Relaxed crystal structures

CaTe2 (Pnnm), relaxed in r2SCAN:
{"group": "Pnnm", "cell": {"a": 6.085, "b": 7.684, "c": 4.775}, "sites": [["Ca", "2a", 0, 0, 0], ["Te", "4g", 0.1787, 0.3887, 0]]}

MgPo2 (Pnnm), relaxed in r2SCAN:
{"group": "Pnnm", "cell": {"a": 5.985, "b": 7.366, "c": 4.594}, "sites": [["Mg", "2a", 0, 0, 0], ["Po", "4g", 0.1984, 0.3793, 0]]}

Cs2Pd (Fm-3m), relaxed in PBEsol:
{"group": "Fm-3m", "cell": {"a": 8.175}, "sites": [["Cs", "8c", 0.25, 0.25, 0.25], ["Pd", "4a", 0, 0, 0]]}

HgS2 (Pnnm), relaxed in r2SCAN:
{"group": "Pnnm", "cell": {"a": 5.472, "b": 5.611, "c": 4.985}, "sites": [["Hg", "2a", 0, 0, 0], ["S", "4g", 0.1602, 0.3997, 0]]}

PdS2 (Pnnm), relaxed in r2SCAN:
{"group": "Pnnm", "cell": {"a": 4.357, "b": 8.05, "c": 3.468}, "sites": [["Pd", "2a", 0, 0, 0], ["S", "4g", 0.1754, 0.4116, 0]]}

RuBi2 (Pnnm), relaxed in r2SCAN:
{"group": "Pnnm", "cell": {"a": 6.22, "b": 6.959, "c": 3.335}, "sites": [["Ru", "2a", 0, 0, 0], ["Bi", "4g", 0.187, 0.3549, 0]]}

FeSb2 (Pnnm), relaxed in PBEsol:
{"group": "Pnnm", "cell": {"a": 5.774, "b": 6.43, "c": 3.117}, "sites": [["Fe", "2a", 0, 0, 0], ["Sb", "4g", 0.1909, 0.3535, 0]]}
